Relaxed crystal structures

Hg2Cd2ZnTe5 (I-4m2), relaxed in r2SCAN:
{"group": "I-4m2", "cell": {"a": 4.567, "c": 32.546}, "sites": [["Hg", "4e", 0, 0, 0.1984], ["Cd", "4e", 0, 0, 0.4046], ["Zn", "2a", 0, 0, 0], ["Te", "2c", 0, 0.5, 0.25], ["Te", "4f", 0, 0.5, 0.0437], ["Te", "4f", 0, 0.5, 0.6466]]}

Hg2Cd2ZnTe5 (C2), relaxed in r2SCAN:
{"group": "C2", "cell": {"a": 14.442, "b": 6.479, "c": 10.228, "beta": 134.97}, "sites": [["Zn", "2a", 0, 0, 0], ["Hg", "4c", 0.2049, 0, 0.8059], ["Cd", "4c", 0.399, 0.0013, 0.6028], ["Te", "2b", 0, 0.7501, 0.5], ["Te", "4c", 0.093, 0.2354, 0.9013], ["Te", "4c", 0.8088, 0.7664, 0.7142]]}
